Relaxed point defects in BeMg3Ga8Te16 (P-4)

Each is one defect in a periodic cell, named by the atoms that it adds and removes. Nearby atoms may have rearranged, and its site needn't be the most stable one. Unless it was free, the lattice is the bulk crystal's, which may come from another functional.

Te in place of one Mg atom (Be2Ga16Mg5Te33, charge +1, atomic moments summing to 0.6 μB), relaxed in r2SCAN:
56
Lattice="-8.6313 -8.6313 0 8.6313 -8.6313 0 0 -8.6313 11.9058" pbc="T T T"
Mg -4.272 -12.958 0.018
Ga 0.022 -12.946 0.043
Be 0.001 -8.621 0.019
Ga 0.033 -4.304 0.062
Te -6.531 -8.709 1.433
Te 6.538 -8.581 1.42
Te -2.105 -8.508 1.421
Te 2.093 -8.706 1.472
Te 2.099 -12.841 1.642
Te -2.045 -4.421 1.646
Te -2.022 -13.017 1.677
Te 2.11 -4.213 1.653
Ga 2.2 -15.143 2.89
Ga 6.533 -10.764 2.937
Ga -2.065 -10.688 2.901
Ga 2.13 -6.49 2.957
Te -0.138 -15.492 4.12
Te 0.282 -10.461 4.167
Te 0.157 -19.358 4.311
Te 4.395 -15.019 4.336
Te -4.301 -10.861 4.335
Te 4.264 -10.857 4.314
Te -0.139 -6.548 4.301
Te -4.234 -15.012 4.352
Te -0.539 -12.953 5.563
Mg 8.578 -12.949 5.941
Ga 0.049 -17.353 5.989
Mg -4.293 -17.265 5.98
Ga -4.389 -12.94 5.996
Ga 4.3 -12.929 5.969
Mg -4.285 -8.629 5.983
Ga 0.048 -8.543 5.985
Te -2.022 -17.386 7.59
Te 2.082 -17.123 7.594
Te -6.467 -12.998 7.617
Te 2.2 -13.007 7.597
Te 6.374 -12.891 7.622
Te -2.011 -8.766 7.585
Te 2.093 -8.497 7.607
Te -2.392 -12.859 7.817
Ga 2.101 -19.363 8.981
Ga 6.521 -15.158 8.985
Ga 2.133 -10.743 8.986
Ga -2.093 -15.224 9.075
Te 4.412 -19.339 10.245
Te -4.191 -19.36 10.255
Te -4.434 -15.208 10.258
Te 4.211 -15.184 10.252
Te 0.091 -23.798 10.462
Te -0.08 -19.342 10.48
Te 0.132 -15.169 10.484
Te -0.069 -10.723 10.468
Ga -4.318 -17.287 11.846
Ga 4.307 -17.271 11.849
Mg -4.288 -12.953 11.9
Be 0.003 -8.628 11.896

Te in place of one Be atom (BeGa16Mg6Te33, charge +2), relaxed in r2SCAN:
56
Lattice="-8.6313 -8.6313 0 8.6313 -8.6313 0 0 -8.6313 11.9058" pbc="T T T"
Mg -4.299 -12.956 0.03
Ga 0.014 -12.769 0.035
Ga 0.03 -4.485 0.061
Te 2.015 -8.711 1.452
Te -2.062 -8.552 1.486
Te -2.026 -13.04 1.636
Te 2.086 -12.846 1.634
Te -6.313 -8.765 1.625
Te -2.058 -4.394 1.635
Te 2.07 -4.233 1.646
Te 6.2 -8.479 1.767
Ga 2.07 -6.522 2.942
Ga 2.112 -15.059 3.032
Ga -2.076 -10.762 2.964
Ga 6.487 -10.833 3.068
Te 0.151 -19.308 4.316
Te -0.159 -15.217 4.32
Te -4.279 -15.056 4.3
Te 4.422 -15.062 4.289
Te -4.362 -10.857 4.302
Te 4.171 -10.895 4.306
Te 0.162 -10.682 4.34
Te -0.153 -6.578 4.339
Ga -4.342 -12.969 5.946
Ga 4.294 -12.979 5.914
Mg -0.02 -12.946 5.931
Mg -0.004 -4.308 5.932
Ga 0.018 -17.265 5.964
Mg 4.315 -8.659 5.97
Mg -4.278 -8.645 5.991
Ga 0.015 -8.632 5.963
Te 6.356 -12.809 7.534
Te -2.047 -17.408 7.566
Te 2.079 -17.117 7.571
Te 2.237 -13.079 7.564
Te -6.428 -12.998 7.633
Te -2.256 -12.926 7.585
Te -2.014 -8.726 7.625
Te 2.067 -8.514 7.605
Ga 6.495 -15.056 8.88
Ga 2.23 -10.803 8.866
Ga 2.13 -19.33 8.976
Ga -2.131 -15.187 8.961
Te 0.233 -23.376 10.153
Te -0.092 -11.129 10.185
Te -4.19 -19.363 10.27
Te 4.429 -19.316 10.279
Te -4.431 -15.2 10.261
Te 4.254 -15.168 10.263
Te -0.1 -19.26 10.415
Te 0.087 -15.249 10.426
Ga -4.189 -17.267 11.82
Be -0.032 -17.258 11.892
Te 8.566 -17.278 11.852
Ga 4.187 -17.249 11.853
Mg -4.303 -12.947 11.901

Te in place of one Be atom (BeGa16Mg6Te33, charge +1, atomic moments summing to 0.6 μB), loosely relaxed in r2SCAN:
56
Lattice="-8.6313 -8.6313 0 8.6313 -8.6313 0 0 -8.6313 11.9058" pbc="T T T"
Mg -4.287 -12.94 0.032
Ga -4.205 -8.604 -0.001
Ga 0.036 -12.775 0.059
Ga 0.041 -4.496 0.06
Te 1.98 -8.719 1.458
Te -2.014 -8.54 1.478
Te -2.016 -13.023 1.65
Te 2.114 -12.866 1.648
Te -6.275 -8.777 1.615
Te -2.058 -4.399 1.633
Te 2.076 -4.246 1.651
Te 6.15 -8.49 1.756
Ga 2.191 -15.144 2.976
Ga -2.066 -10.735 2.96
Ga 2.07 -6.53 2.951
Ga 6.475 -10.832 3.06
Te 0.147 -19.305 4.299
Te -0.1 -15.216 4.285
Te -4.285 -15.063 4.311
Te 4.458 -15.045 4.318
Te -4.35 -10.854 4.299
Te 4.171 -10.888 4.321
Te 0.157 -10.68 4.365
Te -0.143 -6.574 4.365
Mg 0.003 -21.552 5.941
Ga 0.027 -17.249 5.937
Ga -4.341 -12.967 5.926
Mg -0.001 -12.968 5.929
Ga 4.302 -12.972 5.926
Mg -4.314 -17.288 5.99
Mg -4.256 -8.641 5.985
Ga 0.025 -8.628 5.989
Te 6.361 -12.782 7.537
Te -2.026 -17.395 7.56
Te 2.091 -17.125 7.553
Te 2.253 -13.065 7.573
Te -6.406 -12.999 7.616
Te -2.262 -12.936 7.552
Te -2.009 -8.701 7.642
Te 2.075 -8.518 7.632
Ga 6.509 -15.019 8.897
Ga 2.233 -10.807 8.917
Ga 2.141 -19.339 8.964
Ga -2.117 -15.175 8.965
Te -0.098 -11.22 10.148
Te 0.201 -23.38 10.205
Te -4.18 -19.327 10.305
Te 4.43 -19.298 10.285
Te -4.407 -15.204 10.271
Te 4.258 -15.161 10.275
Te -0.074 -19.268 10.427
Te 0.101 -15.267 10.433
Te 8.105 -17.291 11.575
Be -0.028 -17.268 11.895
Ga 4.147 -17.245 11.879
Mg -4.3 -12.944 11.887

Te in place of one Ga atom (Be2Ga15Mg6Te33, charge +3), relaxed in r2SCAN:
56
Lattice="-8.6313 -8.6313 0 8.6313 -8.6313 0 0 -8.6313 11.9058" pbc="T T T"
Be -0.003 -8.652 0.035
Mg 4.242 -4.412 0.078
Ga -0.008 -4.309 0.058
Te -6.581 -8.645 1.418
Te 6.529 -8.606 1.374
Te 2.209 -12.696 1.535
Te 2.086 -8.702 1.462
Te -2.084 -8.606 1.471
Te -2.057 -4.492 1.67
Te 2.011 -4.186 1.747
Te -1.834 -13.034 1.767
Ga 2.017 -14.987 2.739
Ga 6.471 -10.788 2.847
Ga 2.053 -6.528 2.989
Ga -2.023 -10.673 3.114
Te -0.529 -14.787 3.753
Te 0.241 -19.38 4.169
Te -4.296 -15.037 4.336
Te 4.156 -15.044 4.304
Te -4.353 -10.886 4.335
Te 4.272 -10.857 4.295
Te -0.192 -6.592 4.345
Te 0.256 -10.598 4.357
Te 0.004 -17.16 5.939
Ga 4.28 -12.954 5.927
Mg -0.015 -12.871 5.869
Ga -4.313 -12.967 5.993
Mg -4.264 -8.632 5.964
Ga 0.041 -8.588 6.025
Mg 4.277 -8.647 5.967
Mg -0.015 -4.354 5.953
Te -6.414 -13.013 7.602
Te 2.203 -13.041 7.551
Te -2.198 -12.938 7.587
Te 6.361 -12.884 7.562
Te -2.034 -8.771 7.616
Te 2.093 -8.521 7.661
Te -2.106 -17.505 7.756
Te 2.152 -17.102 7.794
Ga 6.508 -15.136 8.94
Ga 2.127 -10.804 8.982
Ga 2.125 -19.475 9.077
Ga -2.092 -15.115 9.061
Te 4.468 -19.337 10.222
Te -4.43 -15.265 10.231
Te 4.185 -15.235 10.24
Te -4.189 -19.393 10.323
Te 0.076 -23.815 10.425
Te -0.088 -10.759 10.436
Te -0.12 -19.371 10.467
Te 0.106 -15.187 10.509
Mg -4.205 -12.989 11.816
Be -0.01 -8.659 11.843
Ga 0.17 -21.598 11.875
Ga -4.314 -17.292 11.9
Ga 4.276 -17.308 11.857

Te in place of one Ga atom (Be2Ga15Mg6Te33, charge +1), relaxed in r2SCAN:
56
Lattice="-8.6313 -8.6313 0 8.6313 -8.6313 0 0 -8.6313 11.9058" pbc="T T T"
Mg -4.29 -12.954 0.003
Ga 0.009 -12.887 0.02
Ga 0.006 -4.322 0.007
Te -6.535 -9.092 1.316
Te 2.086 -8.718 1.413
Te -2.094 -8.577 1.436
Te 6.565 -8.582 1.417
Te 2.101 -12.458 1.593
Te -2.05 -4.414 1.628
Te 2.069 -4.218 1.622
Te -2.033 -13.045 1.652
Te 2.075 -15.111 2.919
Ga -2.108 -10.754 2.949
Ga 6.535 -10.758 2.926
Ga 2.073 -6.515 2.898
Te 0.137 -19.306 4.329
Te -4.285 -15.028 4.298
Te -4.385 -10.86 4.307
Te 4.27 -10.857 4.314
Te -0.171 -6.577 4.316
Te 4.582 -14.993 4.398
Te 0.119 -10.662 4.356
Te -0.379 -15.205 4.466
Mg -8.601 -12.952 5.923
Ga -0.044 -17.324 6.024
Ga -4.327 -12.946 5.951
Mg -0.016 -12.881 6.005
Ga 4.382 -12.87 6.021
Mg -4.308 -8.67 6.01
Ga 0 -8.604 5.977
Mg 4.29 -8.614 5.964
Te -2.108 -17.406 7.62
Te 2.04 -17.101 7.582
Te -6.394 -12.999 7.602
Te 2.265 -13.032 7.582
Te -2.266 -12.904 7.619
Te 6.47 -12.895 7.627
Te -2.04 -8.738 7.611
Te 2.053 -8.497 7.597
Ga 2.134 -10.757 8.947
Ga 2.119 -19.356 8.956
Ga -2.162 -15.161 9.015
Ga 6.533 -15.15 9.026
Te -4.178 -19.383 10.2
Te 4.429 -19.321 10.22
Te -4.473 -15.216 10.3
Te 4.207 -15.195 10.264
Te -0.112 -19.329 10.397
Te -0.112 -10.783 10.363
Te 0.121 -23.805 10.507
Te 0.07 -15.186 10.453
Ga -4.295 -17.344 11.827
Ga 4.33 -17.274 11.848
Be -0.011 -8.725 11.842
Be -0.019 -17.278 11.878
Mg -4.279 -12.922 11.873

Mg in place of one Te atom (Be2Ga16Mg7Te31, charge +2), relaxed in r2SCAN:
56
Lattice="-8.6313 -8.6313 0 8.6313 -8.6313 0 0 -8.6313 11.9058" pbc="T T T"
Ga 0.015 -4.336 0.064
Ga 4.18 -8.582 0.345
Te -6.563 -8.618 1.434
Te -2.205 -8.488 1.395
Te 2.124 -12.796 1.496
Te 6.613 -8.521 1.489
Te -2.06 -13.017 1.626
Te 2.115 -4.435 1.642
Te -2.044 -4.395 1.669
Mg 2.422 -10.03 2.505
Ga -2.161 -10.714 2.847
Ga 6.68 -10.715 2.911
Ga 2.331 -6.761 2.878
Ga 2.117 -15.074 2.976
Te -4.396 -10.823 4.241
Te -0.007 -6.642 4.224
Te -0.135 -15.161 4.302
Te 4.405 -14.981 4.273
Te 0.124 -10.604 4.263
Te 0.23 -19.331 4.352
Te -4.127 -14.996 4.353
Te 4.425 -10.784 4.394
Ga 0.061 -17.232 5.931
Ga -4.3 -12.865 5.941
Mg 0.018 -12.92 5.918
Mg -4.302 -8.606 5.93
Mg 0.043 -4.371 5.911
Ga 4.281 -13.003 5.999
Ga -0.011 -8.558 5.978
Mg -4.289 -17.157 6.059
Te -1.991 -17.363 7.569
Te 2.096 -17.041 7.57
Te 2.21 -12.985 7.61
Te 6.394 -12.989 7.577
Te -6.363 -12.921 7.601
Te -2.221 -12.782 7.593
Te -2.073 -8.798 7.589
Te 2.034 -8.49 7.591
Ga 2.183 -19.269 8.948
Ga -2.152 -15.097 8.882
Ga 6.419 -15.224 9.047
Ga 2.112 -10.72 8.984
Te -4.205 -19.293 10.227
Te -4.456 -15.145 10.168
Te 0.055 -23.79 10.436
Te -0.094 -19.359 10.372
Te 4.374 -19.164 10.422
Te 4.135 -15.255 10.432
Te 0.032 -15.172 10.416
Te -0.068 -10.734 10.488
Be -0.651 -17.273 11.478
Ga -4.419 -17.205 11.786
Mg -4.187 -12.926 11.8
Be -0.008 -25.873 11.895
Ga -0.055 -21.554 11.887
Mg -4.307 -21.531 11.867

Mg in place of one Te atom (Be2Ga16Mg7Te31, charge +4), loosely relaxed in r2SCAN:
56
Lattice="-8.6313 -8.6313 0 8.6313 -8.6313 0 0 -8.6313 11.9058" pbc="T T T"
Ga -0.031 -4.308 0.007
Te 2.111 -13.06 1.374
Te -6.526 -8.75 1.431
Te -2.215 -8.493 1.4
Te 6.709 -8.476 1.472
Te 2.104 -4.126 1.531
Te -2.066 -13.055 1.653
Te -2.031 -4.406 1.674
Ga -2.288 -10.725 2.801
Ga 6.719 -10.73 2.86
Ga 2.113 -15.236 2.966
Mg 2.193 -11.125 3.214
Ga 2.126 -5.856 3.403
Te 0.234 -19.286 4.333
Te -0.15 -15.191 4.276
Te 4.399 -14.967 4.265
Te -4.455 -10.796 4.284
Te -0.18 -6.531 4.274
Te -4.172 -14.891 4.378
Te -0.138 -10.631 4.432
Te 4.537 -10.75 4.48
Ga 0.023 -17.222 5.937
Mg 4.31 -17.194 5.94
Mg -0.027 -21.509 5.972
Mg -0.026 -13.016 5.975
Ga 4.322 -13.009 6.025
Ga -4.26 -12.771 6.034
Ga 0.03 -8.48 6.03
Mg -4.32 -17.075 6.083
Te -2.02 -17.361 7.56
Te 2.058 -17.007 7.562
Te 2.221 -12.983 7.588
Te -6.388 -12.927 7.602
Te 6.39 -12.846 7.623
Te -2.059 -8.723 7.554
Te 2.047 -8.455 7.627
Te -2.189 -12.804 7.655
Ga 2.081 -19.251 8.877
Ga -2.142 -15.125 8.91
Ga 6.519 -15.127 8.917
Ga 2.119 -10.73 8.97
Te 4.377 -19.383 10.217
Te -4.206 -19.327 10.217
Te -4.451 -15.185 10.166
Te 4.184 -15.235 10.219
Te 0.078 -23.771 10.4
Te -0.138 -19.358 10.36
Te 0.054 -15.182 10.437
Te -0.086 -10.706 10.436
Be -0.657 -17.276 11.493
Ga 4.999 -17.301 11.475
Ga -0.133 -21.559 11.836
Ga -4.408 -17.243 11.774
Mg -4.134 -13.003 11.806
Mg 4.379 -12.963 11.839
Be -8.536 -17.239 11.864

Mg in place of one Te atom (Be2Ga16Mg7Te31, charge +1, atomic moments summing to 0.6 μB), relaxed in r2SCAN:
56
Lattice="-8.6313 -8.6313 0 8.6313 -8.6313 0 0 -8.6313 11.9058" pbc="T T T"
Mg 4.27 -4.347 0.005
Ga 0.047 -4.346 0.095
Ga 4.188 -8.776 0.294
Te -6.546 -8.598 1.445
Te -2.181 -8.49 1.39
Te 6.641 -8.533 1.443
Te 2.125 -12.742 1.505
Te -2.06 -13.009 1.624
Te 2.088 -4.524 1.704
Te -2.052 -4.383 1.653
Mg 2.462 -9.815 2.441
Ga -2.138 -10.709 2.86
Ga 6.698 -10.696 2.892
Ga 2.156 -6.947 2.924
Ga 2.112 -15.032 2.96
Te -4.377 -10.806 4.249
Te -0.142 -15.152 4.292
Te -4.218 -14.976 4.342
Te 4.391 -14.96 4.28
Te 0.144 -10.558 4.257
Te -0.147 -6.554 4.336
Te 0.241 -19.325 4.353
Te 4.429 -10.757 4.365
Ga 0.066 -17.225 5.922
Ga -4.296 -12.879 5.926
Mg 0.027 -12.889 5.885
Mg -4.285 -8.589 5.938
Mg -0.002 -21.581 5.975
Mg -4.281 -17.13 6.032
Ga 4.292 -12.961 5.991
Ga -0.037 -8.522 5.994
Te -1.991 -17.36 7.561
Te 2.102 -17.038 7.567
Te 2.21 -12.986 7.593
Te 6.356 -12.953 7.635
Te -6.363 -12.927 7.586
Te -2.202 -12.793 7.569
Te -2.071 -8.797 7.617
Te 2.045 -8.494 7.583
Ga 2.218 -19.285 8.929
Ga -2.138 -15.096 8.878
Ga 2.124 -10.723 8.976
Ga 6.401 -15.221 9.071
Te -4.447 -15.167 10.164
Te -4.223 -19.334 10.281
Te 4.467 -19.265 10.271
Te 0.069 -23.783 10.427
Te -0.055 -19.355 10.375
Te 0.039 -15.177 10.413
Te 4.148 -15.323 10.452
Te -0.032 -10.742 10.505
Be -0.631 -17.275 11.472
Ga -4.406 -17.212 11.799
Mg -4.204 -12.929 11.786
Ga -0.044 -21.557 11.893
Be -8.611 -17.239 11.899

Mg in place of one Te atom (Be2Ga16Mg7Te31, charge -1, atomic moments summing to 0.4 μB), relaxed in r2SCAN:
56
Lattice="-8.6313 -8.6313 0 8.6313 -8.6313 0 0 -8.6313 11.9058" pbc="T T T"
Mg 4.253 -4.402 0.023
Ga 0.075 -4.339 0.086
Ga 4.124 -8.899 0.263
Te -6.558 -8.615 1.445
Te 6.625 -8.583 1.395
Te -2.13 -8.529 1.413
Te 2.108 -12.756 1.518
Te -2.053 -13.015 1.624
Te -2.043 -4.39 1.628
Te 2.073 -4.397 1.727
Mg 1.898 -9.298 1.779
Ga 2.099 -15.043 2.943
Ga -2.119 -10.716 2.895
Ga 6.639 -10.707 2.905
Ga 1.967 -6.877 2.928
Te 0.182 -10.52 4.225
Te -0.151 -15.149 4.296
Te -4.331 -14.965 4.343
Te 4.376 -14.975 4.282
Te -4.347 -10.824 4.304
Te 4.339 -10.788 4.281
Te 0.202 -19.317 4.367
Te -0.262 -6.431 4.448
Mg 0.06 -12.857 5.848
Ga 0.066 -17.221 5.936
Ga 4.338 -12.9 5.943
Mg -4.262 -17.175 5.953
Mg 4.359 -17.218 5.957
Ga -4.255 -12.931 5.96
Ga -0.024 -8.486 5.974
Mg -0.019 -21.507 6.073
Te -1.995 -17.371 7.559
Te 2.108 -17.09 7.582
Te -6.345 -12.951 7.609
Te 2.241 -12.982 7.558
Te -2.133 -12.87 7.568
Te -2.042 -8.783 7.612
Te 2.086 -8.512 7.558
Te 6.334 -12.89 7.686
Ga 2.24 -19.339 8.988
Ga -2.045 -15.142 8.962
Ga 2.142 -10.736 8.97
Ga 6.411 -15.199 9.057
Te 4.55 -19.34 10.183
Te -4.378 -15.206 10.216
Te -4.223 -19.362 10.317
Te 0.075 -23.806 10.43
Te -0.064 -19.371 10.378
Te 4.198 -15.354 10.438
Te 0.115 -15.24 10.514
Te -0.032 -10.745 10.474
Be -0.248 -17.341 11.801
Mg -4.229 -12.924 11.795
Ga -0.02 -21.577 11.885
Be -8.613 -17.264 11.902
Ga -4.356 -17.251 11.87

Be in place of one Te atom (Be3Ga16Mg6Te31, charge +2), loosely relaxed in r2SCAN:
56
Lattice="-8.6313 -8.6313 0 8.6313 -8.6313 0 0 -8.6313 11.9058" pbc="T T T"
Be -0.039 -17.192 0.007
Ga 0.056 -12.963 0.005
Ga 4.283 -8.663 0.03
Mg -4.343 -4.391 0.018
Ga -4.268 -8.622 0.08
Ga -0.007 -4.396 0.115
Mg 4.294 -4.421 0.117
Te -6.569 -8.739 1.445
Te 2.032 -8.699 1.478
Te -2.017 -8.567 1.521
Te 6.555 -8.551 1.471
Te -1.997 -13.13 1.64
Te 2.064 -12.887 1.675
Te -2.08 -4.482 1.674
Te 2.036 -4.212 1.714
Ga 2.129 -15.195 2.94
Ga -2.099 -10.849 2.864
Ga 6.662 -10.79 2.889
Ga 2.072 -6.522 2.983
Te 4.284 -10.656 4.094
Te -0.113 -15.312 4.341
Te 4.359 -14.998 4.308
Te -4.268 -14.923 4.301
Te -4.297 -10.83 4.32
Te 0.17 -19.402 4.411
Te -0.15 -6.592 4.421
Te 0.197 -10.755 4.464
Be 2.501 -11.146 5.708
Mg -3.978 -17.174 5.808
Mg -0.185 -13.094 5.895
Ga 0.07 -17.325 6.014
Ga 3.745 -13.061 6.013
Ga -4.37 -12.904 5.991
Mg -4.253 -8.588 5.971
Ga -0.118 -8.627 6.015
Mg 8.438 -12.963 6.092
Te 2.23 -9.229 7.237
Te 6.047 -12.928 7.543
Te -1.982 -17.441 7.647
Te 2.125 -17.125 7.604
Te -6.444 -13.015 7.629
Te -2.267 -12.909 7.661
Te -2.062 -8.793 7.7
Ga 2.141 -19.371 8.995
Ga -2.145 -15.191 9.011
Ga 6.408 -15.107 8.992
Ga 2.149 -10.415 9.583
Te 4.408 -19.369 10.341
Te -4.472 -15.292 10.26
Te 4.137 -15.228 10.316
Te 0.056 -23.806 10.383
Te -4.097 -19.396 10.388
Te 0.091 -15.164 10.439
Te -0.074 -19.356 10.463
Te -0.185 -10.741 10.526
Be 0.018 -17.251 11.889

Be in place of one Te atom (Be3Ga16Mg6Te31, charge +4), relaxed in r2SCAN:
56
Lattice="-8.6313 -8.6313 0 8.6313 -8.6313 0 0 -8.6313 11.9058" pbc="T T T"
Ga -0.121 -13.053 0.068
Ga -4.314 -8.558 0.056
Mg 4.236 -4.505 0.106
Ga -0.042 -4.399 0.051
Te -6.59 -8.75 1.425
Te 2.005 -8.758 1.413
Te 6.431 -8.551 1.367
Te -2.109 -8.554 1.488
Te 1.97 -12.854 1.619
Te -2.154 -4.449 1.573
Te -2.136 -13.076 1.697
Te 1.982 -4.259 1.671
Ga 6.494 -10.765 2.791
Ga 2.011 -15.155 2.862
Ga 2.009 -6.574 2.928
Ga -2.162 -10.765 2.963
Te 4.158 -10.913 4.143
Te 0.077 -19.408 4.225
Te -0.232 -15.396 4.236
Te 4.307 -15.189 4.271
Te -4.34 -15.092 4.288
Te -4.446 -10.923 4.308
Te 0.112 -10.717 4.343
Te -0.251 -6.646 4.3
Ga 4.775 -13.005 5.48
Mg -0.584 -13.062 5.561
Mg 0.049 -4.374 5.842
Ga 0.021 -17.419 5.88
Ga -4.414 -13.018 5.945
Mg 4.227 -8.727 5.857
Mg 4.246 -17.381 6.028
Ga -0.148 -8.667 5.959
Te -2.142 -17.414 7.508
Te 2.007 -8.476 7.493
Te 1.952 -17.143 7.58
Te -6.475 -13.09 7.607
Te -2.331 -12.964 7.623
Te 6.379 -12.915 7.569
Te -2.128 -8.793 7.639
Be -2.193 -19.401 8.918
Ga 2.052 -19.42 8.868
Ga -2.194 -15.181 9.055
Ga 6.418 -15.249 9.085
Ga 2.034 -10.262 9.3
Te 4.284 -19.379 10.23
Te -4.527 -15.268 10.231
Te 4.058 -15.194 10.184
Te 0.034 -23.834 10.442
Te -4.257 -19.417 10.372
Te -0.186 -19.407 10.433
Te 0.056 -15.209 10.415
Te -0.188 -10.761 10.464
Ga 4.19 -17.295 11.799
Mg 4.207 -21.622 11.863
Be 8.54 -17.266 11.9
Be -0.096 -17.234 11.894

Be in place of one Te atom (Be3Ga16Mg6Te31, charge +3, atomic moments summing to 0.5 μB), relaxed in r2SCAN:
56
Lattice="-8.6313 -8.6313 0 8.6313 -8.6313 0 0 -8.6313 11.9058" pbc="T T T"
Ga -0.048 -4.392 0.042
Ga -0.085 -13.063 0.068
Ga -4.312 -8.564 0.05
Mg 4.246 -4.508 0.104
Te -6.589 -8.765 1.402
Te 2.014 -8.744 1.391
Te 6.47 -8.585 1.357
Te -2.097 -8.557 1.479
Te 1.98 -12.895 1.645
Te -2.134 -4.454 1.584
Te -2.117 -13.089 1.686
Te 1.985 -4.268 1.66
Ga 6.484 -10.78 2.85
Ga 2.079 -15.209 2.909
Ga 2.009 -6.579 2.93
Ga -2.146 -10.777 2.951
Te 4.192 -10.905 4.149
Te 0.105 -19.412 4.239
Te -0.209 -15.403 4.241
Te -4.331 -15.085 4.273
Te 4.352 -15.109 4.253
Te -4.428 -10.913 4.293
Te 0.124 -10.719 4.339
Te -0.247 -6.645 4.303
Mg -0.496 -13.076 5.59
Mg 4.236 -8.746 5.813
Ga 0.017 -17.425 5.892
Mg 4.257 -17.311 5.946
Ga -4.413 -13.012 5.922
Ga 4.07 -12.977 5.852
Mg -0.032 -4.369 5.867
Ga -0.151 -8.668 5.958
Te -2.147 -17.436 7.517
Te 6.33 -12.893 7.542
Te 2.022 -8.493 7.479
Te 1.976 -17.151 7.562
Te -6.479 -13.08 7.576
Te -2.324 -12.97 7.597
Te -2.141 -8.737 7.624
Be -2.171 -19.458 8.919
Ga 2.072 -19.42 8.862
Ga -2.192 -15.189 9.036
Ga 6.447 -15.146 9.035
Ga 2.053 -10.298 9.267
Te 4.299 -19.393 10.236
Te -4.516 -15.257 10.237
Te 4.095 -15.197 10.186
Te 0.047 -23.833 10.428
Te -4.243 -19.421 10.369
Te -0.158 -19.401 10.44
Te 0.057 -15.202 10.4
Te -0.184 -10.768 10.428
Ga 4.226 -17.294 11.798
Mg 4.218 -21.618 11.896
Be 8.566 -17.27 11.87
Be -0.073 -17.229 11.877

Be in place of one Te atom (Be3Ga16Mg6Te31, charge -1, atomic moments summing to 0.5 μB), loosely relaxed in r2SCAN:
56
Lattice="-8.6313 -8.6313 0 8.6313 -8.6313 0 0 -8.6313 11.9058" pbc="T T T"
Be -0.073 -8.611 0.021
Be 8.601 -8.637 0.001
Mg 4.277 -4.374 0.027
Ga 0.009 -12.952 0.052
Ga 4.064 -8.745 0.133
Ga 0.046 -4.281 0.068
Be 2.037 -8.307 1.094
Te -6.554 -8.693 1.442
Te 6.522 -8.585 1.393
Te -2.105 -8.545 1.45
Te 2.1 -12.849 1.627
Te -2.043 -4.402 1.646
Te -2.058 -13.029 1.653
Te 2.06 -4.293 1.7
Ga 1.908 -6.794 2.795
Ga -2.085 -10.738 2.945
Ga 6.577 -10.72 2.921
Ga 2.097 -15.135 2.954
Te 0.177 -19.311 4.337
Te -0.155 -15.208 4.319
Te -4.4 -15.053 4.269
Te 4.368 -15.031 4.323
Te -4.35 -10.866 4.317
Te 4.299 -10.841 4.3
Te 0.194 -10.606 4.274
Te -0.231 -6.533 4.388
Ga -4.327 -13.009 5.92
Mg 0.022 -12.901 5.871
Mg 0.004 -21.557 5.968
Ga 0.041 -17.259 5.965
Mg -4.284 -17.227 5.953
Ga 4.331 -12.93 5.955
Mg -4.286 -8.639 5.989
Ga -0.009 -8.583 5.964
Te -2.214 -12.92 7.546
Te -2.022 -17.399 7.585
Te 2.087 -17.136 7.607
Te -6.386 -12.986 7.607
Te 2.228 -12.989 7.573
Te 6.393 -12.88 7.621
Te -2.035 -8.77 7.618
Te 2.077 -8.51 7.575
Ga 2.206 -19.375 9.018
Ga -2.078 -15.162 8.974
Ga 6.491 -15.155 9.007
Ga 2.134 -10.736 8.976
Te -4.215 -19.362 10.299
Te 4.501 -19.337 10.259
Te 4.247 -15.253 10.323
Te -4.39 -15.203 10.253
Te -0.076 -10.722 10.439
Te 0.093 -23.797 10.462
Te -0.019 -19.337 10.502
Te 0.115 -15.179 10.507
Ga -4.329 -17.271 11.875
Mg -4.278 -12.94 11.877

Be in place of one Ga atom (Be3Ga15Mg6Te32, charge -1), relaxed in r2SCAN:
56
Lattice="-8.6313 -8.6313 0 8.6313 -8.6313 0 0 -8.6313 11.9058" pbc="T T T"
Ga 0.006 -12.939 0.044
Be 8.628 -8.634 0.004
Ga -0.001 -4.321 0.04
Te -6.536 -8.702 1.446
Te 2.09 -8.695 1.443
Te -2.079 -8.569 1.442
Te 6.551 -8.555 1.461
Te -2.064 -13.053 1.646
Te 2.073 -12.889 1.649
Te -2.066 -4.384 1.646
Te 2.069 -4.209 1.645
Ga -2.108 -10.762 2.944
Ga 2.105 -6.501 2.944
Ga 2.058 -15.163 3.003
Ga 6.575 -10.741 3
Te -4.261 -15.039 4.318
Te 4.381 -15.033 4.312
Te -4.379 -10.856 4.307
Te 4.249 -10.866 4.304
Te 0.133 -10.695 4.33
Te -0.143 -6.572 4.32
Te -0.104 -15.323 4.442
Te 0.094 -19.211 4.454
Be -0.008 -17.267 5.946
Mg -0.01 -12.999 5.91
Mg -8.62 -12.908 5.914
Mg -4.265 -17.279 5.994
Mg 4.262 -17.255 5.994
Ga -4.314 -12.946 5.955
Ga 4.317 -12.947 5.953
Ga 0.001 -8.63 5.953
Te 1.932 -17.168 7.45
Te -1.934 -17.357 7.457
Te -6.395 -13.005 7.598
Te 2.227 -12.997 7.591
Te -2.227 -12.885 7.593
Te 6.409 -12.891 7.59
Te -2.062 -8.762 7.576
Te 2.065 -8.5 7.573
Ga 2.099 -19.315 8.908
Ga -2.105 -15.202 8.906
Ga 6.496 -15.153 8.965
Ga 2.128 -10.735 8.967
Te -4.392 -15.195 10.248
Te 4.193 -15.204 10.247
Te -4.207 -19.331 10.259
Te 4.38 -19.326 10.257
Te -0.086 -19.355 10.445
Te 0.078 -15.169 10.444
Te -0.076 -10.72 10.45
Te 0.062 -23.804 10.462
Ga -4.315 -17.256 11.864
Be 0 -17.263 11.885
Ga 4.329 -17.262 11.87
Mg 4.317 -12.954 11.9
Mg -4.315 -12.948 11.899
